Relaxed point defects in BaHgO2 (R-3m)

Each is one defect in a periodic cell, named by the atoms that it adds and removes. Nearby atoms may have rearranged, and its site needn't be the most stable one. Unless it was free, the lattice is the bulk crystal's, which may come from another functional.

One O vacancy (Ba12Hg12O23, charge +1, atomic moments summing to 0.7 μB), relaxed in r2SCAN:
47
Lattice="-8.2524 2.3823 -6.4676 -2.0631 -8.338 -6.4676 -10.3156 1.1911 6.4676" pbc="T T T"
Hg -10.307 -3.632 -9.674
O -4.14 -7.134 -7.723
O -14.456 -3.565 -7.729
O -10.313 -3.641 -7.691
O -8.243 -0.027 -7.725
Ba -12.48 -4.714 -6.56
Ba -8.144 -4.704 -6.571
Ba -10.317 -1.199 -6.467
Ba -16.515 -4.774 -6.431
Ba -4.094 -4.762 -6.436
Ba -14.424 -1.184 -6.422
Ba -6.17 -1.166 -6.436
O -14.408 -5.937 -5.209
O -6.236 -5.933 -5.213
O -16.507 -2.377 -5.208
O -12.364 -2.439 -5.202
O -8.26 -2.429 -5.216
O -10.337 1.181 -5.184
O -6.214 1.222 -5.179
Hg -10.306 -5.988 -3.427
Hg -14.432 -5.938 -3.23
Hg -6.225 -5.935 -3.242
Hg -16.481 -2.367 -3.237
Hg -12.362 -2.415 -3.224
Hg -8.25 -2.427 -3.245
Hg -4.122 -2.38 -3.219
Hg -14.459 1.22 -3.222
Hg -10.292 1.201 -3.209
Hg -6.235 1.224 -3.204
O -10.322 -5.97 -1.343
O -16.472 -2.369 -1.257
O -8.244 -2.411 -1.265
O -12.356 -2.389 -1.25
O -4.132 -2.391 -1.243
O -14.43 1.209 -1.247
O -10.259 1.216 -1.227
O -6.24 1.217 -1.221
Ba -8.257 -0.123 -0.095
Ba -10.328 -3.582 0.027
Ba -12.374 0 0.003
Ba -4.131 0 0.002
Ba -0.039 -0.025 -0.006
O -12.365 -4.797 1.286
O -14.428 -1.179 1.273
O -10.285 -1.172 1.256
O -6.231 -1.15 1.267
Hg -10.294 -1.196 3.234

One Hg vacancy (Ba12Hg11O24, charge -2), relaxed in r2SCAN:
47
Lattice="-8.2524 2.3823 -6.4676 -2.0631 -8.338 -6.4676 -10.3156 1.1911 6.4676" pbc="T T T"
Hg -10.357 -3.499 -9.704
O -6.188 -3.576 -7.751
O -4.145 -7.139 -7.717
O -14.392 -3.544 -7.746
O -10.329 -3.493 -7.733
O -8.253 -0.029 -7.719
Ba -16.567 -4.717 -6.596
Ba -4.152 -4.77 -6.495
Ba -8.354 -4.822 -6.393
Ba -10.299 -1.171 -6.441
Ba -12.315 -4.811 -6.344
O -10.324 -5.956 -5.466
O -14.491 -5.985 -5.192
O -6.171 -5.962 -5.22
O -8.252 -2.353 -5.218
O -4.171 -2.405 -5.205
O -16.438 -2.338 -5.226
O -12.379 -2.314 -5.205
O -10.315 1.196 -5.185
Hg -16.465 -2.358 -3.256
Hg -14.469 -5.972 -3.225
Hg -6.162 -5.938 -3.245
Hg -8.226 -2.364 -3.243
Hg -4.126 -2.382 -3.234
Hg -12.406 -2.334 -3.234
Hg -14.413 1.143 -3.236
Hg -6.146 1.117 -3.235
Hg -10.355 1.167 -3.213
O -12.432 -2.356 -1.263
O -8.2 -2.357 -1.277
O -4.08 -2.358 -1.263
O -14.439 1.123 -1.265
O -6.124 1.134 -1.263
O -10.384 1.147 -1.243
O -10.306 -5.954 -1.006
Ba -12.276 -7.089 -0.079
Ba -10.305 -3.655 -0.129
Ba -6.177 -3.567 -0.043
Ba -16.521 -0.019 -0.028
Ba -12.39 -0.007 0.041
Ba -4.1 0.007 0.027
Ba -8.262 0.082 0.126
O -12.442 -4.707 1.259
O -10.368 -1.217 1.275
O -6.135 -1.218 1.261
O -16.49 2.304 1.262
Hg -10.342 -1.211 3.241

One interstitial O atom (Ba12Hg12O25, charge -2), relaxed in r2SCAN:
49
Lattice="-8.2524 2.3823 -6.4676 -2.0631 -8.338 -6.4676 -10.3156 1.1911 6.4676" pbc="T T T"
Hg -10.303 -3.575 -9.753
O -10.299 -3.581 -7.776
O -6.226 -3.601 -7.776
O -14.429 -3.549 -7.774
O -4.123 -7.078 -7.674
O -8.191 -0.04 -7.678
Ba -10.318 -1.144 -6.595
Ba -16.489 -4.776 -6.505
Ba -8.255 -4.769 -6.504
Ba -12.393 -4.741 -6.477
Ba -14.437 -1.189 -6.452
O -10.32 -5.956 -5.26
O -6.227 -5.988 -5.258
O -16.54 -2.4 -5.257
O -8.3 -2.397 -5.258
O -14.439 -5.733 -5.248
O -4.314 -2.489 -5.23
O -12.34 -2.346 -5.19
O -10.325 1.189 -5.19
Hg -10.326 -5.964 -3.285
Hg -6.194 -5.941 -3.284
Hg -16.542 -2.406 -3.283
Hg -8.241 -2.397 -3.285
Hg -6.182 1.198 -3.287
Hg -14.437 -5.973 -3.231
Hg -4.13 -2.387 -3.218
Hg -12.355 -2.322 -3.208
Hg -14.376 1.179 -3.209
Hg -10.335 1.18 -3.207
O -10.312 -5.96 -1.313
O -8.22 -2.393 -1.308
O -6.181 1.198 -1.309
O -4.213 -2.439 -1.193
O -12.361 -2.318 -1.231
O -14.371 1.165 -1.232
O -10.308 1.192 -1.229
Ba -16.49 -0.013 -0.053
Ba -4.083 -0.029 -0.13
Ba -14.444 -3.555 -0.05
Ba -10.316 -3.557 -0.038
Ba -8.239 -0.025 -0.012
Ba -12.377 0.001 0.42
O -12.368 -4.783 1.209
O -10.124 -1.296 1.215
O -16.517 2.402 1.208
O -6.14 -1.171 1.276
O -12.389 -0.007 3.053
Hg -10.329 -1.181 3.233
Ba -10.355 1.166 6.339

One interstitial O atom (Ba12Hg12O25, charge -1, atomic moments summing to 0.8 μB), loosely relaxed in r2SCAN:
49
Lattice="-8.2524 2.3823 -6.4676 -2.0631 -8.338 -6.4676 -10.3156 1.1911 6.4676" pbc="T T T"
Hg -10.302 -3.556 -9.743
O -10.292 -3.562 -7.768
O -6.21 -3.591 -7.77
O -14.428 -3.545 -7.768
O -4.099 -7.107 -7.708
O -8.205 -0.004 -7.711
Ba -16.491 -4.773 -6.515
Ba -8.252 -4.766 -6.495
Ba -12.377 -4.739 -6.489
Ba -10.314 -1.158 -6.547
Ba -14.449 -1.198 -6.433
O -10.318 -5.956 -5.25
O -6.205 -5.975 -5.25
O -14.428 -5.79 -5.237
O -4.277 -2.468 -5.209
O -16.546 -2.404 -5.248
O -12.344 -2.353 -5.197
O -8.278 -2.382 -5.25
O -10.323 1.191 -5.19
Hg -10.324 -5.964 -3.275
Hg -6.186 -5.941 -3.276
Hg -16.537 -2.403 -3.275
Hg -8.237 -2.389 -3.275
Hg -6.166 1.19 -3.277
Hg -14.423 -5.924 -3.24
Hg -4.176 -2.414 -3.22
Hg -12.359 -2.327 -3.218
Hg -14.381 1.178 -3.219
Hg -10.338 1.177 -3.209
O -10.317 -5.964 -1.303
O -8.217 -2.394 -1.3
O -6.163 1.195 -1.301
O -4.211 -2.438 -1.225
O -12.371 -2.32 -1.242
O -14.378 1.157 -1.242
O -10.324 1.181 -1.232
Ba -14.444 -3.567 -0.052
Ba -16.5 -0.007 -0.055
Ba -4.094 -0.017 -0.081
Ba -10.314 -3.562 -0.049
Ba -8.228 -0.014 -0.022
Ba -12.379 -0.001 0.261
O -12.373 -4.756 1.219
O -10.169 -1.259 1.227
O -16.497 2.385 1.218
O -6.148 -1.172 1.27
O -12.529 -0.085 3.029
Hg -10.28 -1.194 3.224
Ba -10.325 1.184 6.419

One interstitial Ba atom (Ba13Hg12O24, charge +2), loosely relaxed in r2SCAN:
49
Lattice="-8.2524 2.3823 -6.4676 -2.0631 -8.338 -6.4676 -10.3156 1.1911 6.4676" pbc="T T T"
Hg -10.481 -3.535 -9.776
O -10.459 -3.555 -7.806
O -14.468 -3.683 -7.653
O -6.22 -3.593 -7.408
Ba -8.555 -4.936 -6.807
Ba -10.317 -1.171 -6.506
Ba -12.404 -4.786 -6.376
Ba -8.262 2.377 -6.447
Ba -16.507 -4.704 -6.313
O -14.464 -6.072 -5.28
O -12.389 -2.331 -5.299
O -10.327 1.188 -5.233
O -6.21 -6.062 -5.121
O -10.249 -5.916 -5.146
O -8.374 -2.369 -5.121
O -16.438 -2.335 -4.927
Ba -6.185 -3.567 -4.732
Hg -14.435 -6.11 -3.318
Hg -12.24 -2.369 -3.34
Hg -3.736 -2.149 -3.278
Hg -6.235 1.035 -3.307
Hg -10.254 1.229 -3.262
Hg -14.361 1.306 -3.344
Hg -10.259 -5.924 -3.164
Hg -6.217 -6.362 -3.13
Hg -8.632 -2.219 -3.13
Hg -16.495 -2.375 -2.963
O -12.158 -2.43 -1.368
O -14.365 1.401 -1.372
O -14.406 -6.061 -1.346
O -4.05 -2.341 -1.34
O -6.239 1.058 -1.338
O -18.635 1.266 -1.344
O -10.185 1.266 -1.289
O -10.282 -5.94 -1.188
O -8.363 -2.358 -1.186
Ba -14.17 -3.686 -0.423
Ba -16.456 0.293 -0.419
Ba -12.33 0.028 -0.229
Ba -6.184 -3.57 -0.021
Ba -4.109 -0.009 -0.038
Ba -8.285 -0.01 0.083
Ba -10.269 -3.604 0.158
O -12.503 -4.722 1.191
O -6.157 -1.219 1.164
O -14.338 -1.114 1.198
O -10.431 -1.143 1.189
O -16.533 2.262 1.191
Hg -10.444 -1.108 3.151

One interstitial Ba atom (Ba13Hg12O24, charge +1, atomic moments summing to 0.8 μB), relaxed in r2SCAN:
49
Lattice="-8.2524 2.3823 -6.4676 -2.0631 -8.338 -6.4676 -10.3156 1.1911 6.4676" pbc="T T T"
Hg -10.355 -3.592 -9.758
O -14.483 -3.609 -7.777
O -10.322 -3.6 -7.783
O -6.224 -3.597 -7.707
Ba -10.362 -1.195 -6.6
Ba -16.549 -4.772 -6.466
Ba -12.387 -4.796 -6.516
Ba -8.304 -4.795 -6.524
Ba -14.492 -1.218 -6.305
O -14.449 -5.931 -5.295
O -12.371 -2.387 -5.277
O -10.398 1.148 -5.299
O -10.333 -5.962 -5.235
O -6.179 -5.981 -5.197
O -16.547 -2.401 -5.189
O -8.271 -2.352 -5.197
O -4.172 -2.405 -5.113
Ba -5.691 -3.286 -3.456
Hg -6.289 -6.415 -3.252
Hg -10.341 -5.971 -3.258
Hg -14.443 -5.948 -3.314
Hg -12.334 -2.402 -3.302
Hg -8.7 -2.235 -3.252
Hg -14.438 1.24 -3.303
Hg -10.369 1.161 -3.321
Hg -6.225 1.166 -3.291
Hg -16.555 -2.41 -3.215
Hg -2.928 -1.69 -3.198
O -4.29 -2.48 -1.532
O -14.449 -5.95 -1.326
O -10.345 -5.977 -1.284
O -12.341 -2.405 -1.33
O -8.303 -2.405 -1.311
O -18.566 1.178 -1.329
O -14.438 1.229 -1.331
O -10.338 1.177 -1.345
O -6.212 1.193 -1.316
Ba -14.403 -3.596 -0.176
Ba -16.504 0.045 -0.177
Ba -12.406 -0.015 -0.071
Ba -8.286 0.011 -0.05
Ba -4.153 -0.038 -0.133
Ba -10.345 -3.609 0.001
Ba -0.043 -0.024 -0.041
O -12.453 -4.774 1.205
O -10.304 -1.202 1.169
O -6.195 -1.175 1.188
O -16.554 2.328 1.205
Hg -10.311 -1.194 3.15

One interstitial Hg atom (Ba12Hg13O24, charge +2), relaxed in r2SCAN:
49
Lattice="-8.2524 2.3823 -6.4676 -2.0631 -8.338 -6.4676 -10.3156 1.1911 6.4676" pbc="T T T"
Ba -10.322 -5.956 -12.909
Hg -10.448 -3.512 -9.763
O -4.122 -7.257 -7.777
O -10.444 -3.519 -7.788
O -8.342 0.055 -7.776
O -14.452 -3.605 -7.674
O -6.207 -3.587 -7.571
Ba -8.49 -4.902 -6.807
Ba -12.409 -4.786 -6.404
Ba -16.513 -4.718 -6.388
Ba -14.417 -1.177 -6.414
Ba -10.285 -1.186 -6.433
O -12.343 -2.364 -5.252
O -14.482 -6.031 -5.247
O -10.261 -5.921 -5.2
O -6.201 -5.783 -5.171
O -8.106 -2.474 -5.172
O -4.274 -2.459 -5.172
O -10.324 1.192 -5.186
O -16.456 -2.348 -5.072
Hg -6.182 -3.572 -4.944
Hg -14.459 -6.077 -3.283
Hg -12.261 -2.357 -3.288
Hg -6.202 1.049 -3.295
Hg -14.363 1.279 -3.288
Hg -6.201 -6.02 -3.159
Hg -10.282 -5.937 -3.218
Hg -8.311 -2.36 -3.16
Hg -4.031 -2.325 -3.166
Hg -10.313 1.194 -3.212
Hg -16.494 -2.374 -3.105
O -12.226 -2.373 -1.315
O -6.202 1.049 -1.32
O -14.355 1.313 -1.315
O -10.31 -5.957 -1.241
O -8.281 -2.38 -1.208
O -4.012 -2.322 -1.209
O -10.3 1.198 -1.236
Ba -14.232 -3.679 -0.372
Ba -16.49 0.235 -0.366
Ba -12.37 0.006 -0.09
Ba -4.108 0.023 0.032
Ba -10.281 -3.603 0.08
Ba -8.287 -0.014 0.061
O -12.472 -4.72 1.202
O -10.405 -1.179 1.221
O -6.16 -1.164 1.215
O -16.518 2.291 1.203
Hg -10.429 -1.143 3.185

One interstitial Hg atom (Ba12Hg13O24, charge +1, atomic moments summing to 0.8 μB), relaxed in r2SCAN:
49
Lattice="-8.2524 2.3823 -6.4676 -2.0631 -8.338 -6.4676 -10.3156 1.1911 6.4676" pbc="T T T"
Hg -10.411 -3.541 -9.736
O -4.124 -7.203 -7.754
O -10.389 -3.543 -7.76
O -8.3 0.025 -7.754
O -14.437 -3.729 -7.701
O -6.191 -3.578 -7.729
Ba -8.356 -4.825 -6.702
Ba -8.255 2.382 -6.463
Ba -16.518 -4.767 -6.417
Ba -12.378 -4.781 -6.394
Ba -10.303 -1.181 -6.442
O -12.423 -2.328 -5.277
O -14.464 -6.025 -5.229
O -10.242 -5.909 -5.191
O -6.2 -5.905 -5.202
O -2.146 -5.934 -5.241
O -8.213 -2.41 -5.201
O -16.438 -2.338 -5.221
O -10.309 1.202 -5.189
Hg -6.173 -3.564 -4.377
Hg -14.455 -6.041 -3.26
Hg -12.362 -2.349 -3.306
Hg -6.209 1.093 -3.269
Hg -14.404 1.19 -3.306
Hg -6.189 -6.21 -3.199
Hg -10.265 -5.926 -3.213
Hg -16.468 -2.36 -3.247
Hg -8.47 -2.253 -3.198
Hg -3.87 -2.235 -3.233
Hg -10.288 1.209 -3.215
O -12.318 -2.389 -1.331
O -3.959 -2.291 -1.263
O -6.197 1.107 -1.293
O -14.412 1.243 -1.331
O -10.298 -5.95 -1.238
O -8.383 -2.305 -1.233
O -10.27 1.215 -1.241
Ba -14.349 -3.621 -0.234
Ba -16.499 0.106 -0.234
Ba -6.184 -3.57 -0.141
Ba -12.36 0.012 -0.107
Ba -4.112 0.005 0.021
Ba -10.327 -3.582 0.051
Ba -8.267 0.01 0.072
O -6.168 -1.251 1.19
O -14.45 -1.193 1.235
O -10.392 -1.166 1.238
O -16.531 2.309 1.226
Hg -10.398 -1.157 3.207

O in place of one Ba atom (Ba11Hg12O25, charge -2), loosely relaxed in r2SCAN:
48
Lattice="-8.2524 2.3823 -6.4676 -2.0631 -8.338 -6.4676 -10.3156 1.1911 6.4676" pbc="T T T"
Hg -10.301 -3.312 -9.594
O -8.275 -1.129 -8.059
O -4.716 -6.815 -7.885
O -14.395 -3.484 -7.696
O -10.365 -3.602 -7.647
O -8.313 0.203 -7.348
Ba -8.19 -4.667 -6.578
Ba -16.519 -4.703 -6.49
Ba -12.387 -4.735 -6.451
Ba -4.1 -4.785 -6.427
Ba -10.359 -1.152 -6.375
Ba -6.198 -1.093 -6.391
O -14.396 -5.921 -5.279
O -10.267 -5.873 -5.347
O -6.237 -5.883 -5.166
O -12.483 -2.39 -5.183
O -8.267 -2.4 -5.173
O -4.192 -2.406 -5.161
O -16.547 -2.304 -5.187
O -10.837 0.962 -4.98
Hg -10.097 -5.813 -3.388
Hg -14.706 -5.781 -3.335
Hg -6.206 -5.867 -3.198
Hg -8.233 -2.363 -3.208
Hg -4.173 -2.374 -3.193
Hg -16.462 -2.297 -3.209
Hg -12.455 -2.333 -3.217
Hg -14.472 1.224 -3.228
Hg -10.594 1.091 -3.058
Hg -5.9 1.112 -3.067
O -9.9 -5.725 -1.453
O -14.427 1.227 -1.26
O -16.375 -2.281 -1.24
O -12.41 -2.307 -1.25
O -8.204 -2.301 -1.239
O -4.158 -2.345 -1.22
O -10.388 1.207 -1.103
O -6.24 1.243 -1.13
Ba -10.334 -3.585 -0.135
Ba -6.212 -3.519 0.04
Ba -8.267 0.075 -0.018
Ba -12.473 0.027 0.101
Ba -4.12 0.041 0.069
O -10.318 -1.104 1.126
O -6.292 -1.149 1.271
O -12.283 -4.159 1.42
O -15.853 2.153 1.496
Hg -10.332 -1.746 2.961

O in place of one Ba atom (Ba11Hg12O25, charge -4), relaxed in r2SCAN:
48
Lattice="-8.2524 2.3823 -6.4676 -2.0631 -8.338 -6.4676 -10.3156 1.1911 6.4676" pbc="T T T"
Hg -10.252 -3.367 -9.604
O -4.717 -6.798 -7.813
O -14.288 -3.521 -7.668
O -8.164 -0.445 -7.748
O -10.262 -3.55 -7.635
Ba -8.144 -4.685 -6.511
Ba -10.278 -1.043 -6.511
Ba -16.407 -4.752 -6.399
Ba -12.3 -4.732 -6.393
Ba -14.404 -1.167 -6.401
Ba -6.168 -1.099 -6.37
O -10.206 -5.896 -5.272
O -14.301 -5.805 -5.268
O -4.359 -2.541 -5.157
O -6.225 -5.93 -5.136
O -16.461 -2.364 -5.146
O -12.355 -2.359 -5.141
O -8.299 -2.376 -5.147
O -10.719 0.963 -4.916
Hg -14.618 -5.948 -3.267
Hg -9.971 -5.793 -3.318
Hg -6.136 -5.886 -3.17
Hg -8.208 -2.36 -3.178
Hg -4.137 -2.372 -3.153
Hg -16.442 -2.321 -3.172
Hg -12.336 -2.32 -3.166
Hg -5.933 1.139 -3.051
Hg -14.374 1.166 -3.115
Hg -10.519 1.065 -2.976
O -9.698 -5.665 -1.397
O -16.415 -2.281 -1.204
O -12.313 -2.329 -1.194
O -8.152 -2.309 -1.206
O -4.206 -2.379 -1.123
O -14.325 1.181 -1.145
O -6.208 1.221 -1.096
O -10.308 1.179 -1.02
Ba -14.38 -3.592 0.029
Ba -10.276 -3.576 0.041
Ba -4.047 -0.016 0.047
Ba -8.221 0.011 0.113
Ba -12.388 -0.033 0.508
O -10.138 -1.257 1.208
O -12.316 -4.408 1.385
O -6.195 -1.199 1.378
O -16.015 2.247 1.481
O -12.405 -0.032 3.106
Hg -10.353 -1.312 3.225

O in place of one Ba atom (Ba11Hg12O25, charge -1, atomic moments summing to 0.9 μB), loosely relaxed in r2SCAN:
48
Lattice="-8.2524 2.3823 -6.4676 -2.0631 -8.338 -6.4676 -10.3156 1.1911 6.4676" pbc="T T T"
Hg -10.3 -3.249 -9.566
O -8.319 -0.962 -8.044
O -4.72 -6.827 -7.885
O -14.383 -3.506 -7.696
O -10.336 -3.562 -7.622
O -8.325 0.308 -7.364
Ba -16.495 -4.704 -6.502
Ba -8.181 -4.683 -6.549
Ba -4.107 -4.785 -6.426
Ba -12.375 -4.742 -6.446
Ba -6.166 -1.119 -6.358
Ba -10.405 -1.183 -6.289
O -10.255 -5.891 -5.36
O -14.376 -5.935 -5.269
O -6.228 -5.896 -5.166
O -12.494 -2.4 -5.18
O -8.256 -2.373 -5.192
O -4.206 -2.41 -5.153
O -16.56 -2.31 -5.188
O -10.855 0.938 -4.961
Hg -10.087 -5.848 -3.4
Hg -14.693 -5.79 -3.331
Hg -6.196 -5.884 -3.198
Hg -8.228 -2.363 -3.223
Hg -4.161 -2.394 -3.182
Hg -16.469 -2.285 -3.214
Hg -12.475 -2.343 -3.213
Hg -14.482 1.214 -3.232
Hg -5.876 1.099 -3.078
Hg -10.606 1.085 -3.04
O -9.903 -5.777 -1.464
O -8.211 -2.319 -1.256
O -14.451 1.21 -1.262
O -4.118 -2.369 -1.211
O -12.427 -2.315 -1.249
O -16.402 -2.247 -1.242
O -6.221 1.248 -1.151
O -10.387 1.206 -1.094
Ba -10.337 -3.62 -0.175
Ba -6.22 -3.527 0.027
Ba -8.252 0.064 -0.044
Ba -12.487 0.015 0.086
Ba -4.126 0.031 0.079
O -10.306 -1.136 1.074
O -6.293 -1.155 1.266
O -12.281 -4.067 1.456
O -15.83 2.118 1.487
Hg -10.364 -1.699 2.921

O in place of one Ba atom (Ba11Hg12O25, charge -3, atomic moments summing to 0.8 μB), loosely relaxed in r2SCAN:
48
Lattice="-8.2524 2.3823 -6.4676 -2.0631 -8.338 -6.4676 -10.3156 1.1911 6.4676" pbc="T T T"
Hg -10.261 -3.338 -9.572
O -4.646 -6.853 -7.818
O -8.192 -0.459 -7.763
O -14.318 -3.516 -7.667
O -10.275 -3.562 -7.609
Ba -8.158 -4.699 -6.496
Ba -16.455 -4.744 -6.429
Ba -12.321 -4.737 -6.408
Ba -14.409 -1.168 -6.395
Ba -10.286 -1.094 -6.436
Ba -6.168 -1.12 -6.372
O -10.233 -5.9 -5.274
O -14.347 -5.824 -5.258
O -6.202 -5.923 -5.137
O -4.277 -2.488 -5.15
O -16.468 -2.362 -5.144
O -12.371 -2.376 -5.141
O -8.27 -2.382 -5.134
O -10.734 0.947 -4.918
Hg -14.62 -5.872 -3.279
Hg -10.018 -5.791 -3.318
Hg -6.143 -5.894 -3.169
Hg -8.208 -2.361 -3.165
Hg -4.151 -2.393 -3.159
Hg -16.44 -2.333 -3.171
Hg -12.348 -2.322 -3.167
Hg -14.382 1.166 -3.135
Hg -10.528 1.058 -2.981
Hg -5.919 1.113 -3.044
O -9.767 -5.662 -1.394
O -4.166 -2.378 -1.157
O -16.414 -2.303 -1.202
O -12.325 -2.315 -1.196
O -8.156 -2.311 -1.195
O -14.346 1.175 -1.165
O -6.194 1.218 -1.092
O -10.322 1.174 -1.025
Ba -14.382 -3.595 0.035
Ba -10.28 -3.573 0.034
Ba -8.215 0.023 0.091
Ba -4.054 -0.007 0.082
Ba -12.382 -0.015 0.371
O -10.165 -1.219 1.242
O -12.318 -4.311 1.425
O -6.202 -1.196 1.36
O -15.972 2.191 1.494
O -12.202 0.019 3.104
Hg -10.336 -1.333 3.232

O in place of one Hg atom (Ba12Hg11O25, charge +2), loosely relaxed in r2SCAN:
48
Lattice="-8.2524 2.3823 -6.4676 -2.0631 -8.338 -6.4676 -10.3156 1.1911 6.4676" pbc="T T T"
Hg -10.258 -3.638 -9.701
O -8.244 0.002 -7.753
O -4.118 -7.139 -7.745
O -14.383 -3.611 -7.697
O -10.289 -3.647 -7.717
O -6.218 -3.594 -7.732
Ba -16.482 -4.77 -6.496
Ba -14.441 -1.183 -6.453
Ba -10.315 -1.191 -6.485
Ba -12.38 -4.743 -6.443
Ba -8.189 -4.721 -6.426
O -14.479 -5.898 -5.23
O -6.169 -5.945 -5.182
O -16.565 -2.401 -5.233
O -12.37 -2.377 -5.211
O -8.242 -2.352 -5.196
O -10.286 1.216 -5.198
O -10.311 -5.881 -4.406
O -10.711 -6.475 -3.218
Hg -6.145 -5.97 -3.209
Hg -14.468 -5.922 -3.25
Hg -16.556 -2.405 -3.249
Hg -12.372 -2.374 -3.238
Hg -4.124 -2.373 -3.234
Hg -8.246 -2.338 -3.222
Hg -14.437 1.206 -3.233
Hg -10.271 1.222 -3.216
Hg -6.22 1.275 -3.231
O -10.216 -5.894 -2.063
O -12.369 -2.383 -1.265
O -4.135 -2.382 -1.259
O -14.434 1.207 -1.259
O -8.25 -2.327 -1.242
O -10.262 1.225 -1.232
O -6.236 1.249 -1.248
Ba -14.421 -3.564 0.014
Ba -10.315 -3.547 -0.047
Ba -16.491 0.019 0.007
Ba -12.372 0.009 -0.006
Ba -8.243 -0.017 0.009
Ba -4.132 0.007 -0.009
Ba -0.05 -0.03 -0.013
O -12.311 -4.802 1.25
O -10.298 -1.253 1.227
O -14.427 -1.175 1.259
O -6.195 -1.166 1.261
O -16.507 2.47 1.252
Hg -10.307 -1.235 3.208

O in place of one Hg atom (Ba12Hg11O25, charge -2), loosely relaxed in r2SCAN:
48
Lattice="-8.2524 2.3823 -6.4676 -2.0631 -8.338 -6.4676 -10.3156 1.1911 6.4676" pbc="T T T"
Hg -10.353 -3.546 -9.671
O -4.143 -7.098 -7.715
O -6.221 -3.598 -7.704
O -14.369 -3.548 -7.718
O -10.305 -3.547 -7.695
O -8.223 -0.037 -7.729
Ba -16.575 -4.713 -6.594
Ba -10.281 -1.171 -6.458
Ba -8.298 -4.789 -6.404
Ba -12.357 -4.818 -6.292
O -14.593 -5.938 -5.192
O -10.207 -5.886 -5.245
O -6.164 -5.941 -5.197
O -2.139 -5.929 -5.175
O -8.234 -2.356 -5.206
O -16.424 -2.331 -5.183
O -12.359 -2.316 -5.196
O -6.206 1.119 -5.185
O -10.328 1.192 -5.212
O -11.394 -6.607 -4.681
Hg -14.476 -5.937 -3.228
Hg -6.141 -5.936 -3.22
Hg -16.48 -2.37 -3.215
Hg -8.213 -2.358 -3.229
Hg -4.11 -2.362 -3.229
Hg -12.391 -2.32 -3.223
Hg -14.398 1.153 -3.231
Hg -10.323 1.195 -3.238
Hg -6.176 1.152 -3.215
O -8.192 -2.354 -1.26
O -4.08 -2.353 -1.256
O -12.423 -2.318 -1.252
O -14.405 1.119 -1.26
O -10.311 1.201 -1.266
O -6.146 1.194 -1.239
O -10.298 -5.943 -0.976
Ba -12.278 -7.089 -0.132
Ba -10.307 -3.656 -0.117
Ba -14.434 -3.557 -0.002
Ba -6.169 -3.563 -0.014
Ba -16.494 0.005 -0.016
Ba -4.097 0.027 0.014
Ba -12.319 0.04 0.078
Ba -8.28 0.047 0.145
O -10.375 -1.311 1.261
O -14.449 -1.18 1.267
O -6.131 -1.2 1.263
Hg -10.315 -1.213 3.226

O in place of one Hg atom (Ba12Hg11O25, charge +1, atomic moments summing to 0.9 μB), loosely relaxed in r2SCAN:
48
Lattice="-8.2524 2.3823 -6.4676 -2.0631 -8.338 -6.4676 -10.3156 1.1911 6.4676" pbc="T T T"
Hg -10.261 -3.639 -9.7
O -4.115 -7.137 -7.742
O -14.379 -3.604 -7.695
O -10.288 -3.645 -7.714
O -6.226 -3.598 -7.733
Ba -16.476 -4.778 -6.496
Ba -14.44 -1.185 -6.454
Ba -10.315 -1.194 -6.488
Ba -12.388 -4.736 -6.438
Ba -8.191 -4.723 -6.417
O -6.176 -5.952 -5.186
O -14.484 -5.91 -5.231
O -16.57 -2.408 -5.236
O -12.375 -2.374 -5.214
O -8.251 -2.353 -5.196
O -10.279 1.22 -5.199
O -10.304 -5.872 -4.409
Hg -16.565 -2.412 -3.251
O -10.706 -6.468 -3.219
Hg -6.146 -5.971 -3.21
Hg -14.47 -5.926 -3.249
Hg -12.373 -2.37 -3.238
Hg -4.124 -2.373 -3.235
Hg -8.247 -2.332 -3.221
Hg -14.433 1.199 -3.236
Hg -10.261 1.228 -3.214
Hg -6.221 1.273 -3.231
O -10.211 -5.883 -2.061
O -12.369 -2.379 -1.261
O -4.132 -2.382 -1.258
O -18.553 1.193 -1.283
O -14.429 1.203 -1.259
O -8.244 -2.317 -1.238
O -10.253 1.231 -1.231
O -6.234 1.25 -1.245
Ba -14.423 -3.567 0.015
Ba -10.316 -3.54 -0.048
Ba -16.492 0.018 0.009
Ba -12.371 0.007 -0.01
Ba -8.239 -0.021 0.017
Ba -4.131 0.009 -0.013
Ba -0.048 -0.027 -0.019
O -12.314 -4.8 1.248
O -10.305 -1.251 1.225
O -16.51 2.462 1.25
O -14.431 -1.176 1.255
O -6.194 -1.173 1.256
Hg -10.309 -1.237 3.208

O in place of one Hg atom (Ba12Hg11O25, charge -1, atomic moments summing to 0.8 μB), loosely relaxed in r2SCAN:
48
Lattice="-8.2524 2.3823 -6.4676 -2.0631 -8.338 -6.4676 -10.3156 1.1911 6.4676" pbc="T T T"
Hg -10.354 -3.576 -9.66
O -4.165 -7.111 -7.732
O -14.362 -3.575 -7.737
O -10.335 -3.586 -7.677
O -6.197 -3.584 -7.74
O -8.243 -0.056 -7.733
Ba -16.6 -4.721 -6.616
Ba -8.224 -4.746 -6.501
Ba -10.29 -1.164 -6.434
Ba -12.419 -4.74 -6.337
O -14.545 -5.924 -5.215
O -6.199 -5.92 -5.217
O -2.114 -5.943 -5.165
O -8.233 -2.397 -5.217
O -16.453 -2.348 -5.224
O -12.383 -2.32 -5.202
O -6.209 1.152 -5.171
O -10.201 -5.881 -5.101
O -10.319 1.2 -5.142
O -11.259 -6.507 -4.465
Hg -16.481 -2.37 -3.254
Hg -14.495 -5.923 -3.243
Hg -6.153 -5.939 -3.242
Hg -8.22 -2.363 -3.241
Hg -4.103 -2.364 -3.228
Hg -12.402 -2.32 -3.227
Hg -14.403 1.14 -3.235
Hg -10.276 1.221 -3.167
Hg -6.209 1.164 -3.199
O -4.077 -2.357 -1.254
O -12.412 -2.319 -1.258
O -8.208 -2.327 -1.268
O -14.404 1.123 -1.265
O -10.241 1.234 -1.185
O -6.205 1.179 -1.215
O -10.325 -5.959 -1.13
Ba -12.303 -7.102 -0.14
Ba -10.325 -3.674 -0.138
Ba -14.419 -3.561 -0.002
Ba -6.177 -3.568 -0.039
Ba -16.487 0.017 -0.006
Ba -4.093 0.013 0.03
Ba -12.345 0.024 0.055
Ba -8.253 -0.047 0.12
O -10.348 -1.276 1.252
O -14.448 -1.184 1.267
O -6.146 -1.216 1.258
Hg -10.319 -1.245 3.223
